Relaxed structures: Pm-3m Cu3Au(100) on I-43d Y2C3(100)

5 cells of Cu3Au(100) on 1 of Y2C3(100), with [02-1] along [001]; the film is strained by −1.3% and −1.3% in the plane and +1.7% along its normal. The learned potential PET-MAD placed the film on the substrate, for up to three pairs of terminations. DFT then relaxed up to 6 Å on each side of the interface, with the rest of the substrate held and the rest of the film rigid, and the same atoms of each slab alone.

The interface (20 Au, 36 C, 60 Cu and 24 Y atoms), relaxed in r2SCAN+rVV10:
140
Lattice="8.2206 0 0 0 8.2206 0 0 0 40.32" pbc="T T F"
C 6.581 1.657 6.854
C 5.761 6.549 6.861
C 7.739 2.022 7.196
C 4.598 6.191 7.201
C 2.058 8.212 7.24
Y 4.532 0.466 7.415
Y 7.81 7.745 7.412
C 2.07 0.006 8.537
Y 1.525 2.493 8.578
Y 2.592 5.739 8.588
C 3.798 3.622 8.815
C 0.327 4.603 8.82
C 4.071 2.39 9.165
C 0.041 5.832 9.173
C 6.172 8.219 9.339
Y 6.571 2.431 9.445
Y 5.764 5.786 9.45
C 6.162 0 10.682
Y 3.689 0.425 10.655
Y 0.424 7.795 10.657
C 0.328 2.084 10.787
C 3.777 6.13 10.815
C 1.649 2.013 11.047
C 2.455 6.271 11.046
C 6.17 4.107 11.388
Y 3.683 3.689 11.456
Y 0.426 4.521 11.455
Y 6.578 1.642 12.68
C 6.165 4.11 12.732
Y 5.753 6.578 12.68
C 4.11 0.361 13.093
C 4.11 1.694 13.093
C 0 6.527 13.093
C 0 7.86 13.093
Y 1.654 1.678 13.493
C 2.058 4.117 13.47
Y 2.465 6.558 13.49
Y 4.456 3.73 14.682
Y 7.841 4.517 14.715
C 2.046 4.127 14.837
C 7.89 2.09 15.113
C 4.475 6.134 15.101
C 5.795 6.296 15.118
C 6.582 1.874 15.181
Y 4.608 0.423 15.457
Y 7.815 7.76 15.594
C 2.168 8.213 15.982
Y 1.585 2.463 16.739
Y 2.4 5.81 16.711
C 8.163 5.763 17.001
C 4.017 2.462 17.082
C 4.454 3.745 17.134
C 1.536 8.218 17.194
C 8.066 4.486 17.384
C 5.9 8.166 17.5
Y 5.717 5.72 17.557
Y 6.507 2.394 17.667
Y 3.659 0.468 18.425
Cu 3.257 3.914 18.711
C 6.168 8.084 18.818
Cu 0.792 4.013 19.078
Y 0.351 7.51 19.158
Cu 3.398 5.958 20.01
Cu 6.86 4.359 20.239
Cu 7.945 2.09 20.261
Cu 2.172 2.37 20.268
Cu 5.913 6.669 20.271
Cu 5.734 0.949 20.401
Cu 4.692 3.217 20.4
Cu 2.756 8.208 20.744
Au 7.836 5.955 22.023
Cu 0.468 3.537 22.148
Au 2.914 4.242 22.057
Cu 3.752 1.748 22.226
Cu 5.382 5.038 22.181
Au 1.114 0.989 22.257
Au 6.281 2.591 22.298
Au 4.546 7.463 22.291
Cu 6.979 0.1 22.394
Cu 2.034 6.637 22.357
Cu 2.868 0.143 24.132
Cu 2.096 2.625 24.079
Cu 4.541 3.42 24.099
Cu 7.028 4.266 24.119
Cu 1.233 5.028 24.098
Cu 3.709 5.818 24.122
Cu 6.19 6.647 24.146
Cu 0.421 7.475 24.135
Cu 5.321 0.95 24.154
Cu 7.845 1.788 24.206
Cu 7.003 0.114 26.052
Au 1.249 0.936 26.052
Cu 3.715 1.758 26.052
Au 6.181 2.58 26.052
Cu 0.427 3.402 26.052
Au 2.893 4.224 26.052
Cu 5.359 5.046 26.052
Au 7.825 5.869 26.052
Cu 2.071 6.691 26.052
Au 4.537 7.513 26.052
Cu 2.893 0.114 27.947
Cu 5.359 0.936 27.947
Cu 7.825 1.758 27.947
Cu 2.071 2.58 27.947
Cu 4.537 3.402 27.947
Cu 7.003 4.224 27.947
Cu 1.249 5.046 27.947
Cu 3.715 5.869 27.947
Cu 6.181 6.691 27.947
Cu 0.427 7.513 27.947
Cu 7.005 0.115 29.83
Au 1.249 0.937 29.82
Cu 3.716 1.759 29.83
Au 6.182 2.581 29.82
Cu 0.428 3.403 29.83
Au 2.893 4.225 29.82
Cu 5.361 5.047 29.83
Au 7.826 5.869 29.82
Cu 2.072 6.691 29.83
Au 4.537 7.514 29.82
Cu 2.895 0.115 31.71
Cu 5.365 0.936 31.709
Cu 7.827 1.759 31.71
Cu 2.077 2.581 31.709
Cu 4.539 3.403 31.71
Cu 7.009 4.225 31.709
Cu 1.251 5.048 31.71
Cu 3.721 5.869 31.709
Cu 6.183 6.692 31.71
Cu 0.433 7.513 31.709
Cu 7.007 0.118 33.467
Cu 3.719 1.762 33.467
Cu 0.43 3.406 33.467
Cu 5.363 5.05 33.467
Cu 2.075 6.694 33.467
Au 1.251 0.94 33.605
Au 6.183 2.584 33.605
Au 2.895 4.229 33.605
Au 7.827 5.873 33.605
Au 4.539 7.517 33.605

The strained slab of Pm-3m Cu3Au(100) alone (20 Au and 60 Cu atoms), relaxed in r2SCAN+rVV10:
80
Lattice="8.2206 0 0 0 8.2206 0 0 0 26.88" pbc="T T F"
Cu 2.846 0.223 6.768
Cu 5.312 1.045 6.768
Cu 7.778 1.867 6.768
Cu 2.024 2.689 6.768
Cu 4.49 3.511 6.768
Cu 6.956 4.333 6.768
Cu 1.202 5.155 6.768
Cu 3.668 5.977 6.768
Cu 6.134 6.799 6.768
Cu 0.38 7.622 6.768
Cu 6.956 0.223 8.605
Au 1.202 1.045 8.627
Cu 3.668 1.867 8.605
Au 6.134 2.689 8.627
Cu 0.38 3.511 8.605
Au 2.846 4.333 8.627
Cu 5.312 5.155 8.605
Au 7.778 5.977 8.627
Cu 2.024 6.8 8.605
Au 4.49 7.622 8.627
Cu 2.846 0.223 10.546
Cu 5.312 1.045 10.546
Cu 7.779 1.867 10.546
Cu 2.024 2.69 10.546
Cu 4.49 3.511 10.546
Cu 6.956 4.334 10.546
Cu 1.202 5.155 10.546
Cu 3.668 5.978 10.546
Cu 6.134 6.8 10.546
Cu 0.38 7.622 10.546
Cu 6.957 0.223 12.471
Au 1.202 1.045 12.471
Cu 3.669 1.867 12.471
Au 6.135 2.689 12.471
Cu 0.38 3.511 12.471
Au 2.847 4.333 12.471
Cu 5.313 5.156 12.471
Au 7.779 5.978 12.471
Cu 2.025 6.8 12.471
Au 4.491 7.622 12.471
Cu 2.847 0.223 14.366
Cu 5.313 1.045 14.366
Cu 7.779 1.867 14.366
Cu 2.025 2.689 14.366
Cu 4.491 3.511 14.366
Cu 6.957 4.333 14.366
Cu 1.202 5.156 14.366
Cu 3.669 5.978 14.366
Cu 6.135 6.8 14.366
Cu 0.38 7.622 14.366
Cu 6.958 0.224 16.249
Au 1.203 1.046 16.239
Cu 3.67 1.868 16.249
Au 6.135 2.69 16.239
Cu 0.382 3.512 16.249
Au 2.847 4.334 16.239
Cu 5.314 5.156 16.249
Au 7.779 5.979 16.239
Cu 2.026 6.8 16.249
Au 4.491 7.623 16.239
Cu 2.849 0.224 18.128
Cu 5.319 1.046 18.128
Cu 7.781 1.868 18.128
Cu 2.03 2.69 18.128
Cu 4.493 3.513 18.128
Cu 6.963 4.334 18.128
Cu 1.205 5.157 18.128
Cu 3.675 5.978 18.128
Cu 6.137 6.801 18.128
Cu 0.386 7.622 18.128
Cu 6.96 0.227 19.886
Cu 3.672 1.871 19.886
Cu 0.384 3.515 19.886
Cu 5.316 5.159 19.886
Cu 2.028 6.803 19.886
Au 1.204 1.049 20.024
Au 6.137 2.693 20.024
Au 2.849 4.338 20.024
Au 7.781 5.982 20.024
Au 4.493 7.626 20.024

The interface (20 Au, 36 C, 60 Cu and 24 Y atoms), relaxed in r2SCAN+rVV10:
140
Lattice="8.2206 0 0 0 8.2206 0 0 0 40.32" pbc="T T F"
C 6.604 1.637 6.706
C 7.754 2.011 7.078
C 2.134 8.033 7.13
Y 4.481 0.628 7.303
Y 7.898 7.802 7.379
C 1.969 0.031 8.417
Y 1.537 2.527 8.478
Y 2.501 5.798 8.567
C 3.807 3.763 8.656
C 0.306 4.609 8.709
C 8.166 5.856 8.923
C 4.079 2.503 8.969
C 5.821 8.176 9.069
Y 6.561 2.359 9.322
Y 5.7 5.741 9.407
C 6.178 8.147 10.391
Y 3.692 0.452 10.498
Y 0.46 7.822 10.555
C 0.32 2.101 10.707
C 3.724 6.129 10.804
C 1.655 2.048 10.917
C 2.398 6.357 10.919
C 6.151 4.168 11.24
Y 3.68 3.676 11.322
Y 0.388 4.523 11.316
Y 6.578 1.642 12.535
Y 5.753 6.578 12.535
C 6.165 4.11 12.587
C 4.11 0.361 12.948
C 4.11 1.694 12.948
C 0 6.527 12.948
C 0 7.86 12.948
C 2.055 4.11 13.309
Y 1.642 1.642 13.361
Y 2.468 6.578 13.361
Y 4.499 3.737 14.558
Y 7.831 4.507 14.592
C 2.06 4.179 14.665
C 6.543 1.921 15.007
C 5.767 6.293 15.024
C 7.86 2.077 15.161
C 4.457 6.147 15.257
C 2.066 8.166 15.345
Y 4.522 0.435 15.391
Y 7.8 7.785 15.384
Y 1.628 2.432 16.625
Y 2.416 5.738 16.589
C 2.029 8.206 16.691
C 4.1 2.471 16.813
C 8.186 5.862 16.804
C 4.367 3.698 17.186
C 8.018 4.596 17.195
Y 6.643 2.451 17.536
Y 5.735 5.695 17.52
C 6.135 0.01 17.676
Y 3.75 0.659 18.469
Y 0.347 7.863 18.528
C 0.454 2.125 18.835
C 6.029 7.768 18.944
C 1.708 1.755 19.185
Cu 0.126 4.291 19.184
Cu 3.784 5.191 20.285
Cu 6.946 6.513 20.299
Cu 2.798 2.868 20.435
Cu 6.124 4.135 20.355
Cu 1.451 6.009 20.413
Cu 7.601 2.029 20.459
Cu 4.748 7.493 20.498
Cu 5.184 1.87 20.611
Cu 2.138 0.35 20.654
Au 7.893 5.104 22.191
Au 6.325 0.282 22.325
Au 2.999 6.835 22.343
Cu 0.48 7.598 22.276
Cu 3.741 1.092 22.443
Au 1.188 1.957 22.428
Au 4.491 3.607 22.364
Cu 2.095 4.394 22.371
Cu 5.458 5.99 22.387
Cu 6.93 2.773 22.612
Cu 1.276 6.023 24.226
Cu 7.08 6.826 24.228
Cu 2.104 0.254 24.265
Cu 7.859 1.062 24.315
Cu 5.328 1.906 24.299
Cu 2.902 2.748 24.288
Cu 0.442 3.621 24.294
Cu 6.193 4.431 24.29
Cu 3.735 5.228 24.29
Cu 4.621 7.655 24.258
Au 6.206 0.283 26.196
Cu 3.74 1.105 26.196
Au 1.274 1.927 26.196
Cu 7.028 2.749 26.196
Au 4.562 3.571 26.196
Cu 2.096 4.393 26.196
Au 7.85 5.215 26.196
Cu 5.384 6.037 26.196
Au 2.918 6.859 26.196
Cu 0.452 7.681 26.196
Cu 2.096 0.283 28.091
Cu 7.85 1.105 28.091
Cu 5.384 1.927 28.091
Cu 2.918 2.749 28.091
Cu 0.452 3.571 28.091
Cu 6.206 4.393 28.091
Cu 3.74 5.215 28.091
Cu 1.274 6.037 28.091
Cu 7.028 6.859 28.091
Cu 4.562 7.681 28.091
Au 6.206 0.282 29.964
Cu 3.741 1.104 29.974
Au 1.274 1.926 29.964
Cu 7.029 2.748 29.974
Au 4.562 3.57 29.964
Cu 2.097 4.392 29.974
Au 7.851 5.214 29.964
Cu 5.385 6.037 29.974
Au 2.918 6.858 29.964
Cu 0.453 7.681 29.974
Cu 2.102 0.282 31.853
Cu 7.852 1.104 31.854
Cu 5.39 1.927 31.853
Cu 2.92 2.748 31.854
Cu 0.458 3.571 31.853
Cu 6.208 4.392 31.854
Cu 3.746 5.215 31.853
Cu 1.276 6.036 31.854
Cu 7.034 6.859 31.853
Cu 4.564 7.68 31.854
Cu 3.744 1.101 33.611
Cu 7.032 2.745 33.611
Cu 2.099 4.39 33.611
Cu 5.388 6.034 33.611
Cu 0.455 7.678 33.611
Au 6.208 0.279 33.749
Au 1.276 1.923 33.749
Au 4.564 3.567 33.749
Au 7.852 5.211 33.749
Au 2.92 6.855 33.749

The interface (20 Au, 36 C, 60 Cu and 24 Y atoms), relaxed in r2SCAN+rVV10:
140
Lattice="8.2206 0 0 0 8.2206 0 0 0 40.32" pbc="T T F"
C 2.159 0.072 6.872
Y 8.058 7.52 7.029
Y 4.555 0.436 7.275
C 2.156 8.152 8.19
Y 1.766 2.403 8.32
C 4.272 2.475 8.437
C 3.942 3.758 8.449
C 0.419 4.337 8.403
Y 2.536 5.712 8.374
C 8.18 5.581 8.482
C 6.692 0.073 8.648
Y 6.683 2.548 9.113
Y 5.734 5.907 9.183
C 6.064 0.139 9.875
Y 0.422 7.828 10.263
Y 3.635 0.373 10.361
C 0.393 2.1 10.573
C 3.739 6.123 10.608
C 1.728 1.899 10.674
C 2.384 6.237 10.702
C 6.184 4.112 10.972
Y 3.739 3.706 11.097
Y 0.423 4.541 11.087
Y 6.564 1.68 12.284
C 6.16 4.125 12.331
Y 5.752 6.553 12.352
C 4.11 0.361 12.709
C 4.11 1.694 12.709
C 0 6.527 12.709
C 0 7.86 12.709
Y 1.642 1.642 13.122
C 2.055 4.11 13.07
Y 2.468 6.578 13.122
Y 4.516 3.74 14.32
Y 7.82 4.5 14.319
C 2.057 4.12 14.423
C 6.538 1.966 14.784
C 5.791 6.238 14.803
C 2.049 0.049 15.049
C 7.844 2.088 14.968
C 4.473 6.157 14.977
Y 4.529 0.443 15.142
Y 7.797 7.792 15.152
Y 1.592 2.413 16.422
Y 2.516 5.799 16.421
C 2.055 8.219 16.388
C 4.098 2.474 16.596
C 0.013 5.752 16.58
C 4.405 3.694 16.917
C 7.96 4.528 16.927
C 6.186 0.013 17.346
Y 5.705 5.772 17.43
Y 6.644 2.46 17.452
Y 3.722 0.553 18.229
Y 0.385 7.628 18.237
C 6.163 0.063 18.709
C 0.423 1.928 18.742
C 3.717 6.29 18.718
C 1.698 1.613 18.96
C 2.439 6.589 18.96
Cu 0.282 3.41 20.143
Cu 5.061 7.263 20.113
Cu 7.431 0.855 20.186
Cu 6.11 4.022 20.22
Cu 3.79 4.837 20.153
Cu 5.216 1.74 20.306
Cu 2.848 2.496 20.314
Cu 1.345 5.672 20.322
Cu 7.192 6.191 20.328
Cu 2.043 8.212 20.383
Cu 4.502 3.259 22.148
Au 3.728 0.733 22.172
Cu 1.23 1.608 22.244
Au 6.986 2.426 22.202
Au 2.064 4.065 22.19
Cu 7.848 4.85 22.235
Au 5.349 5.707 22.192
Au 0.388 7.389 22.167
Cu 2.885 6.528 22.259
Cu 6.17 8.171 22.271
Cu 7.812 0.778 24.121
Cu 5.333 1.612 24.105
Cu 2.898 2.42 24.096
Cu 0.425 3.242 24.116
Cu 6.161 4.064 24.093
Cu 3.704 4.877 24.108
Cu 1.229 5.717 24.105
Cu 7.006 6.517 24.107
Cu 4.527 7.351 24.122
Cu 2.059 8.179 24.103
Au 3.704 0.779 26.026
Cu 1.238 1.601 26.026
Au 6.992 2.423 26.026
Cu 4.526 3.245 26.026
Au 2.06 4.067 26.026
Cu 7.815 4.889 26.026
Au 5.348 5.711 26.026
Cu 2.882 6.533 26.026
Au 0.416 7.355 26.026
Cu 6.17 8.177 26.026
Cu 7.815 0.779 27.921
Cu 5.348 1.601 27.921
Cu 2.882 2.423 27.921
Cu 0.416 3.245 27.921
Cu 6.17 4.067 27.921
Cu 3.704 4.889 27.921
Cu 1.238 5.711 27.921
Cu 6.992 6.533 27.921
Cu 4.526 7.355 27.921
Cu 2.06 8.177 27.921
Au 3.705 0.778 29.794
Cu 1.24 1.6 29.803
Au 6.993 2.422 29.794
Cu 4.528 3.244 29.803
Au 2.061 4.066 29.794
Cu 7.816 4.888 29.803
Au 5.349 5.71 29.794
Cu 2.884 6.533 29.803
Au 0.416 7.354 29.794
Cu 6.172 8.177 29.803
Cu 7.821 0.778 31.683
Cu 5.351 1.6 31.683
Cu 2.888 2.423 31.683
Cu 0.418 3.244 31.683
Cu 6.176 4.067 31.683
Cu 3.706 4.888 31.683
Cu 1.244 5.711 31.683
Cu 6.995 6.532 31.683
Cu 4.532 7.355 31.683
Cu 2.062 8.176 31.683
Cu 1.242 1.597 33.44
Cu 4.53 3.242 33.44
Cu 7.818 4.886 33.44
Cu 2.886 6.53 33.44
Cu 6.174 8.174 33.44
Au 3.706 0.775 33.579
Au 6.994 2.419 33.579
Au 2.062 4.063 33.579
Au 5.35 5.707 33.579
Au 0.418 7.351 33.579
